Relaxed crystal structures

CrGe2 (I4/mmm), relaxed in PBEsol:
{"group": "I4/mmm", "cell": {"a": 3.188, "c": 7.949}, "sites": [["Cr", "2a", 0, 0, 0], ["Ge", "4e", 0, 0, 0.3402]]}
